Relaxed structures: Fm-3m Pb(110) on Cmc21 Ag2GeS3(100)

8 cells of Pb(110) on 3 of Ag2GeS3(100), with [1-10] along [010]; the film is strained by −0.3% and −2.8% in the plane and +2.6% along its normal. The learned potential PET-MAD placed the film on the substrate, for up to three pairs of terminations. DFT then relaxed up to 6 Å on each side of the interface, with the rest of the substrate held and the rest of the film rigid, and the same atoms of each slab alone.

The interface (Ag48Ge24Pb56S72), relaxed in r2SCAN+rVV10:
200
Lattice="0 6.995 0 -19.2909 0 0 0 0 48" pbc="T T F"
S -18.557 2.043 6.899
S -12.127 2.043 6.899
S -5.697 2.043 6.899
S -15.347 4.957 6.894
S -8.917 4.957 6.894
S -2.487 4.957 6.894
Ag -16.274 2.766 7.547
Ag -9.844 2.766 7.547
Ag -3.414 2.766 7.547
Ag -13.068 4.227 7.543
Ag -6.638 4.227 7.543
Ag -0.207 4.227 7.543
Ge -19.08 1.108 8.78
Ge -12.649 1.108 8.78
Ge -6.219 1.108 8.78
Ge -15.867 5.888 8.778
Ge -9.436 5.888 8.778
Ge -3.006 5.888 8.778
S -18.192 6.005 8.845
S -11.761 6.005 8.845
S -5.331 6.005 8.845
S -14.976 0.989 8.852
S -8.545 0.989 8.852
S -2.115 0.989 8.852
S -18.546 2.107 10.647
S -12.116 2.107 10.647
S -5.685 2.107 10.647
Ag -16.073 2.52 10.628
Ag -9.642 2.52 10.628
Ag -3.212 2.52 10.628
Ag -19.284 4.477 10.63
Ag -12.854 4.477 10.63
Ag -6.423 4.477 10.63
S -15.329 4.892 10.645
S -8.899 4.892 10.645
S -2.469 4.892 10.645
S -15.361 1.36 12.815
S -8.93 1.36 12.815
S -2.5 1.36 12.815
S -18.576 5.635 12.815
S -12.146 5.635 12.815
S -5.715 5.635 12.815
Ag -12.869 1.037 12.859
Ag -6.439 1.037 12.859
Ag -0.008 1.037 12.859
Ag -16.084 5.958 12.859
Ag -9.654 5.958 12.859
Ag -3.224 5.958 12.859
Ge -15.894 2.377 14.661
Ge -9.464 2.377 14.661
Ge -3.034 2.377 14.661
S -18.231 2.51 14.661
S -11.8 2.51 14.661
S -5.37 2.51 14.661
S -15.016 4.485 14.661
S -8.585 4.485 14.661
S -2.155 4.485 14.661
Ge -19.109 4.618 14.661
Ge -12.679 4.618 14.661
Ge -6.249 4.618 14.661
Ag -12.869 1.037 16.463
Ag -6.439 1.037 16.463
Ag -0.008 1.037 16.463
S -15.361 1.36 16.507
S -8.93 1.36 16.507
S -2.5 1.36 16.507
S -18.576 5.635 16.507
S -12.146 5.635 16.507
S -5.715 5.635 16.507
Ag -16.084 5.958 16.463
Ag -9.654 5.958 16.463
Ag -3.224 5.958 16.463
S -18.576 2.138 18.67
S -12.146 2.138 18.67
S -5.715 2.138 18.67
Ag -16.084 2.46 18.714
Ag -9.654 2.46 18.714
Ag -3.224 2.46 18.714
Ag -12.869 4.535 18.714
Ag -6.439 4.535 18.714
Ag -0.008 4.535 18.714
S -15.361 4.857 18.67
S -8.93 4.857 18.67
S -2.5 4.857 18.67
S -15.016 0.988 20.516
S -8.585 0.988 20.516
S -2.155 0.988 20.516
Ge -19.109 1.121 20.516
Ge -12.679 1.121 20.516
Ge -6.249 1.121 20.516
Ge -15.894 5.875 20.516
Ge -9.464 5.875 20.516
Ge -3.034 5.875 20.516
S -18.231 6.007 20.516
S -11.8 6.007 20.516
S -5.37 6.007 20.516
Ag -16.084 2.46 22.318
Ag -9.654 2.46 22.318
Ag -3.224 2.46 22.318
Ag -12.869 4.535 22.318
Ag -6.439 4.535 22.318
Ag -0.008 4.535 22.318
S -18.576 2.138 22.362
S -12.146 2.138 22.362
S -5.715 2.138 22.362
S -15.361 4.857 22.362
S -8.93 4.857 22.362
S -2.5 4.857 22.362
Ag -6.536 0.987 24.518
S -15.282 1.369 24.487
S -2.433 1.391 24.511
S -18.587 5.614 24.528
S -12.106 5.614 24.513
S -5.627 5.672 24.457
Ag -16.116 6.022 24.527
Ag -19.222 1.052 24.616
Ag -12.76 1.063 24.65
S -8.996 1.397 24.552
Ag -9.602 5.948 24.596
Ag -3.095 5.949 24.642
S -5.35 2.525 26.212
Ge -15.83 2.371 26.337
S -15.014 4.511 26.294
Ge -6.176 4.634 26.285
Ge -9.478 2.419 26.42
Ge -3.005 2.383 26.366
S -8.539 4.52 26.43
Ge -19.088 4.621 26.401
Ge -12.677 4.627 26.368
S -18.19 2.504 26.451
S -2.136 4.527 26.537
S -11.817 2.491 26.564
Ag -9.888 6.232 27.746
Ag -0.288 0.812 27.775
Ag -6.446 0.912 27.795
S -5.482 5.61 28.116
S -2.672 1.328 28.237
S -15.2 1.351 28.162
S -18.476 5.622 28.245
S -12.281 5.76 28.198
S -8.832 1.437 28.275
Ag -15.899 5.766 28.346
Ag -2.966 5.619 28.969
Ag -12.815 1.865 29.081
Pb -11.014 4.005 30.264
Pb -15.657 3.594 30.393
Pb -1.079 3.784 30.45
Pb -6.124 3.885 30.524
Pb -10.783 0.42 30.728
Pb -1.058 0.266 30.818
Pb -6.071 0.444 30.787
Pb -15.629 0.008 30.98
Pb -3.62 5.495 31.989
Pb -13.27 2.13 32.124
Pb -3.532 2.085 32.193
Pb -17.923 2.072 32.261
Pb -8.442 2.106 32.306
Pb -18.119 5.422 32.336
Pb -13.06 5.491 32.301
Pb -8.389 5.537 32.267
Pb -1.238 3.818 34.045
Pb -10.858 0.341 34.1
Pb -5.975 0.32 34.137
Pb -1.198 0.336 34.135
Pb -15.601 3.874 34.111
Pb -5.975 3.901 34.104
Pb -15.61 0.469 34.217
Pb -10.793 3.797 34.151
Pb -18.014 2.099 35.959
Pb -13.191 2.099 35.959
Pb -8.369 2.099 35.959
Pb -3.546 2.099 35.959
Pb -18.014 5.596 35.959
Pb -13.191 5.596 35.959
Pb -8.369 5.596 35.959
Pb -3.546 5.596 35.959
Pb -15.602 0.354 37.734
Pb -10.78 0.354 37.734
Pb -5.957 0.354 37.734
Pb -1.134 0.354 37.734
Pb -15.602 3.851 37.734
Pb -10.78 3.851 37.734
Pb -5.957 3.851 37.734
Pb -1.134 3.851 37.734
Pb -18.014 2.106 39.587
Pb -13.192 2.106 39.587
Pb -8.369 2.106 39.587
Pb -3.546 2.106 39.587
Pb -18.014 5.604 39.587
Pb -13.192 5.604 39.587
Pb -8.369 5.604 39.587
Pb -3.546 5.604 39.587
Pb -15.602 0.353 41.119
Pb -10.779 0.353 41.119
Pb -5.957 0.353 41.119
Pb -1.134 0.353 41.119
Pb -15.602 3.85 41.119
Pb -10.779 3.85 41.119
Pb -5.957 3.85 41.119
Pb -1.134 3.85 41.119

The strained slab of Fm-3m Pb(110) alone (Pb56), relaxed in r2SCAN+rVV10:
56
Lattice="0 6.995 0 -19.2909 0 0 0 0 24" pbc="T T F"
Pb -15.643 0.292 6.818
Pb -10.82 0.296 6.821
Pb -5.997 0.296 6.818
Pb -1.173 0.29 6.82
Pb -15.646 3.791 6.818
Pb -10.818 3.789 6.821
Pb -6.002 3.79 6.818
Pb -1.174 3.794 6.821
Pb -18.055 2.04 8.323
Pb -13.235 2.043 8.322
Pb -8.408 2.042 8.328
Pb -3.585 2.045 8.321
Pb -18.052 5.539 8.329
Pb -13.23 5.54 8.319
Pb -8.408 5.541 8.324
Pb -3.59 5.542 8.321
Pb -15.642 0.29 10.166
Pb -10.822 0.288 10.166
Pb -5.997 0.291 10.165
Pb -1.176 0.29 10.165
Pb -15.641 3.787 10.166
Pb -10.822 3.788 10.166
Pb -5.997 3.789 10.167
Pb -1.177 3.786 10.167
Pb -18.055 2.039 12.019
Pb -13.232 2.039 12.019
Pb -8.41 2.039 12.019
Pb -3.587 2.039 12.019
Pb -18.055 5.537 12.019
Pb -13.232 5.537 12.019
Pb -8.41 5.537 12.019
Pb -3.587 5.537 12.019
Pb -15.643 0.294 13.794
Pb -10.821 0.294 13.794
Pb -5.998 0.294 13.794
Pb -1.175 0.294 13.794
Pb -15.643 3.792 13.794
Pb -10.821 3.792 13.794
Pb -5.998 3.792 13.794
Pb -1.175 3.792 13.794
Pb -18.055 2.047 15.646
Pb -13.233 2.047 15.646
Pb -8.41 2.047 15.646
Pb -3.587 2.047 15.646
Pb -18.055 5.544 15.646
Pb -13.233 5.544 15.646
Pb -8.41 5.544 15.646
Pb -3.587 5.544 15.646
Pb -15.643 0.293 17.179
Pb -10.82 0.293 17.179
Pb -5.997 0.293 17.179
Pb -1.175 0.293 17.179
Pb -15.643 3.791 17.179
Pb -10.82 3.791 17.179
Pb -5.997 3.791 17.179
Pb -1.175 3.791 17.179
